Relaxed structures: R-3m NaLuS2(0001) on F-43m GaP(111)B

4 cells of NaLuS2(0001) on 4 of GaP(111)B, with [2-1-10] along [10-1]; the film is strained by −0.6% and −0.6% in the plane and +0.5% along its normal. The learned potential PET-MAD placed the film on the substrate, for up to three pairs of terminations. DFT then relaxed up to 6 Å on each side of the interface, with the rest of the substrate held and the rest of the film rigid, and the same atoms of each slab alone.

The interface (32 Ga, 12 Lu, 12 Na, 32 P and 24 S atoms), relaxed in r2SCAN+rVV10:
112
Lattice="7.6854 0 0 -3.8427 6.6558 0 0 0 57.6" pbc="T T F"
Ga 1.921 1.27 7.157
Ga 0.139 4.359 7.154
Ga 3.709 4.362 7.155
P -0.211 2.099 7.257
P 4.053 2.099 7.256
P -1.918 5.549 7.325
P 1.922 5.79 7.259
Ga -0.006 2.216 9.648
Ga 3.852 2.216 9.649
Ga 1.924 5.557 9.65
Ga -1.919 5.549 9.737
P 3.851 0.005 10.475
P 7.681 0.006 10.474
P 1.923 3.329 10.463
P 5.765 3.322 10.474
Ga 0 0 12.818
Ga 3.843 0 12.818
Ga -1.921 3.328 12.818
Ga 1.921 3.328 12.818
P 1.921 1.109 13.602
P 5.764 1.109 13.602
P 0 4.437 13.602
P 3.843 4.437 13.602
Ga 1.921 1.109 15.956
Ga 5.764 1.109 15.956
Ga 0 4.437 15.956
Ga 3.843 4.437 15.956
P 0 2.219 16.74
P 3.843 2.219 16.74
P -1.921 5.546 16.74
P 1.921 5.546 16.74
Ga 0 2.219 19.093
Ga 3.843 2.219 19.093
Ga -1.921 5.546 19.093
Ga 1.921 5.546 19.093
P 0 0 19.878
P 3.843 0 19.878
P -1.921 3.328 19.878
P 1.921 3.328 19.878
Ga 0 0 22.231
Ga 3.843 0 22.231
Ga -1.921 3.328 22.231
Ga 1.921 3.328 22.231
P 1.921 1.109 23.015
P 5.764 1.109 23.015
P 0 4.437 23.015
P 3.843 4.437 23.015
Ga 1.92 1.096 25.353
Ga 5.774 1.078 25.377
Ga 0.026 4.45 25.389
Ga 3.827 4.453 25.378
P 0.007 2.214 26.089
P 3.844 2.213 26.072
P -1.919 5.541 26.126
P 1.935 5.548 26.329
Ga -0.06 2.233 28.411
Ga 3.889 2.252 28.386
Ga -1.951 5.46 28.463
Ga 2.022 5.572 28.816
P 3.733 0.052 29.334
P 1.91 3.21 29.326
P 5.744 3.286 29.344
P 0.19 0.118 29.456
Ga 2.175 1.306 30.877
Na 5.637 1.034 31.285
Na -0.27 4.359 31.312
S 3.406 2.011 32.831
S -0.288 2.107 32.969
S -2.243 5.432 32.954
S 1.597 5.429 32.978
Lu 1.579 3.218 34.438
Lu 5.451 3.23 34.383
Lu -0.348 6.492 34.44
Lu 3.529 6.519 34.402
S 1.591 0.99 35.921
S 5.419 1.004 35.87
S -0.352 4.285 35.919
S 3.523 4.286 35.885
Na -0.336 2.085 37.702
Na 3.507 2.085 37.702
Na -2.258 5.413 37.702
Na 1.585 5.413 37.702
S 1.586 3.194 39.498
S 5.429 3.194 39.498
S -0.336 6.522 39.498
S 3.507 6.522 39.498
Lu 1.586 0.976 40.987
Lu 5.428 0.976 40.987
Lu -0.336 4.304 40.987
Lu 3.507 4.304 40.987
S -0.336 2.085 42.476
S 3.507 2.085 42.476
S -2.257 5.413 42.476
S 1.586 5.413 42.476
Na 1.585 3.194 44.271
Na 5.428 3.194 44.271
Na -0.336 6.522 44.271
Na 3.506 6.522 44.271
S 1.597 0.969 46.048
S 3.518 4.297 46.048
S 5.416 0.982 46.056
S -0.348 4.31 46.056
Lu -0.318 2.074 47.532
Lu 1.603 5.402 47.532
Lu 3.49 2.094 47.559
Lu -2.274 5.422 47.559
S 1.589 3.193 49.024
S 3.51 6.521 49.024
S 5.423 3.197 49.067
S -0.341 6.525 49.067
Na 5.452 0.964 50.444
Na -0.312 4.292 50.444

The strained slab of R-3m NaLuS2(0001) alone (12 Lu, 12 Na and 24 S atoms), relaxed in r2SCAN+rVV10:
48
Lattice="7.6854 0 0 -3.8427 6.6558 0 0 0 32" pbc="T T F"
Na 5.415 0.977 6.535
Na -0.348 4.304 6.535
S -0.321 2.069 7.927
S 1.601 5.397 7.927
S 3.51 2.076 7.963
S -2.254 5.404 7.962
Lu 1.616 3.17 9.418
Lu 5.418 3.193 9.444
Lu -0.346 6.521 9.443
Lu 3.537 6.498 9.417
S 1.581 0.971 10.916
S 5.451 0.955 10.91
S -0.313 4.283 10.91
S 3.502 4.299 10.916
Na -0.328 2.072 12.715
Na 3.515 2.072 12.715
Na -2.249 5.399 12.715
Na 1.593 5.399 12.715
S 1.594 3.18 14.511
S 5.437 3.18 14.511
S -0.327 6.508 14.511
S 3.515 6.508 14.511
Lu 1.594 0.963 16
Lu 5.436 0.963 16
Lu -0.328 4.291 16
Lu 3.515 4.291 16
S -0.328 2.072 17.489
S 3.515 2.072 17.489
S -2.249 5.399 17.489
S 1.594 5.399 17.489
Na 1.593 3.181 19.284
Na 5.436 3.181 19.284
Na -0.328 6.509 19.284
Na 3.515 6.509 19.284
S 1.605 0.955 21.062
S 5.424 0.969 21.069
S -0.34 4.297 21.069
S 3.527 4.283 21.062
Lu -0.31 2.06 22.545
Lu 1.611 5.388 22.545
Lu 3.498 2.08 22.573
Lu -2.266 5.408 22.573
S 1.597 3.18 24.038
S 3.519 6.508 24.038
S 5.431 3.183 24.08
S -0.333 6.511 24.08
Na 5.461 0.95 25.457
Na -0.304 4.278 25.457

The interface (32 Ga, 12 Lu, 12 Na, 32 P and 24 S atoms), relaxed in r2SCAN+rVV10:
112
Lattice="7.6854 0 0 -3.8427 6.6558 0 0 0 60.48" pbc="T T F"
P 3.844 4.443 7.289
Ga 3.846 2.469 8.804
Ga -2.137 5.426 8.81
Ga 2.137 5.429 8.809
P 3.84 0.002 9.275
Ga 0.003 2.227 9.604
P 1.94 3.34 9.898
P 5.75 3.339 9.901
P 3.843 6.647 9.898
Ga 3.841 0.005 11.823
Ga -0.001 0.017 12.234
Ga -1.903 3.321 12.236
Ga 1.908 3.322 12.235
P 1.972 1.081 12.894
P 5.71 1.078 12.894
P 3.844 4.438 12.939
P 0.001 4.501 12.893
Ga 1.921 1.109 15.259
Ga 5.764 1.109 15.259
Ga 0 4.437 15.259
Ga 3.843 4.437 15.259
P 0 2.219 16.044
P 3.843 2.219 16.044
P -1.921 5.546 16.044
P 1.921 5.546 16.044
Ga 0 2.219 18.397
Ga 3.843 2.219 18.397
Ga -1.921 5.546 18.397
Ga 1.921 5.546 18.397
P 0 0 19.181
P 3.843 0 19.181
P -1.921 3.328 19.181
P 1.921 3.328 19.181
Ga 0 0 21.534
Ga 3.843 0 21.534
Ga -1.921 3.328 21.534
Ga 1.921 3.328 21.534
P 1.921 1.109 22.319
P 5.764 1.109 22.319
P 0 4.437 22.319
P 3.843 4.437 22.319
Ga 1.921 1.109 24.672
Ga 5.764 1.109 24.672
Ga 0 4.437 24.672
Ga 3.843 4.437 24.672
P 0 2.219 25.456
P 3.843 2.219 25.456
P -1.921 5.546 25.456
P 1.921 5.546 25.456
Ga 0.002 2.196 27.811
Ga 3.845 2.216 27.815
Ga -1.944 5.558 27.813
Ga 1.941 5.553 27.811
P 7.681 0.001 28.6
P -1.898 3.339 28.589
P 1.905 3.335 28.607
P 0 6.628 28.588
Ga 3.859 0.445 30.879
Ga 2.287 3.112 30.913
Ga 5.384 3.087 30.879
Ga 7.647 0.019 30.953
P 1.876 1.069 31.903
P 3.851 4.49 31.902
P 5.788 1.092 31.967
Na 3.665 2.303 34.152
Na -2.14 5.655 34.187
S 3.659 0.082 35.758
S 7.504 0.085 35.78
S 1.749 3.408 35.775
S 5.584 3.417 35.758
Lu 1.729 1.202 37.235
Lu 5.598 1.186 37.205
Lu -0.161 4.511 37.205
Lu 3.649 4.528 37.235
S -0.19 2.308 38.732
S 3.674 2.296 38.732
S -2.09 5.624 38.732
S 1.732 5.637 38.732
Na 3.665 0.084 40.526
Na 7.507 0.084 40.526
Na 1.743 3.411 40.526
Na 5.586 3.411 40.526
S 1.744 1.192 42.321
S 5.587 1.192 42.321
S -0.178 4.52 42.321
S 3.665 4.52 42.321
Lu -0.178 2.303 43.811
Lu 3.665 2.303 43.811
Lu -2.099 5.63 43.811
Lu 1.744 5.63 43.811
S 3.665 0.084 45.3
S 7.508 0.084 45.3
S 1.744 3.411 45.3
S 5.586 3.411 45.3
Na 1.743 1.193 47.095
Na 5.586 1.193 47.095
Na -0.178 4.521 47.095
Na 3.665 4.521 47.095
S -0.166 2.295 48.872
S 3.653 2.309 48.88
S -2.111 5.637 48.88
S 1.755 5.623 48.872
Lu 3.683 0.072 50.356
Lu 7.491 0.092 50.383
Lu 1.727 3.42 50.383
Lu 5.604 3.4 50.356
S 5.59 1.192 51.848
S -0.174 4.519 51.848
S 1.738 1.195 51.891
S 3.66 4.523 51.891
Na 3.689 2.29 53.268
Na -2.075 5.618 53.268
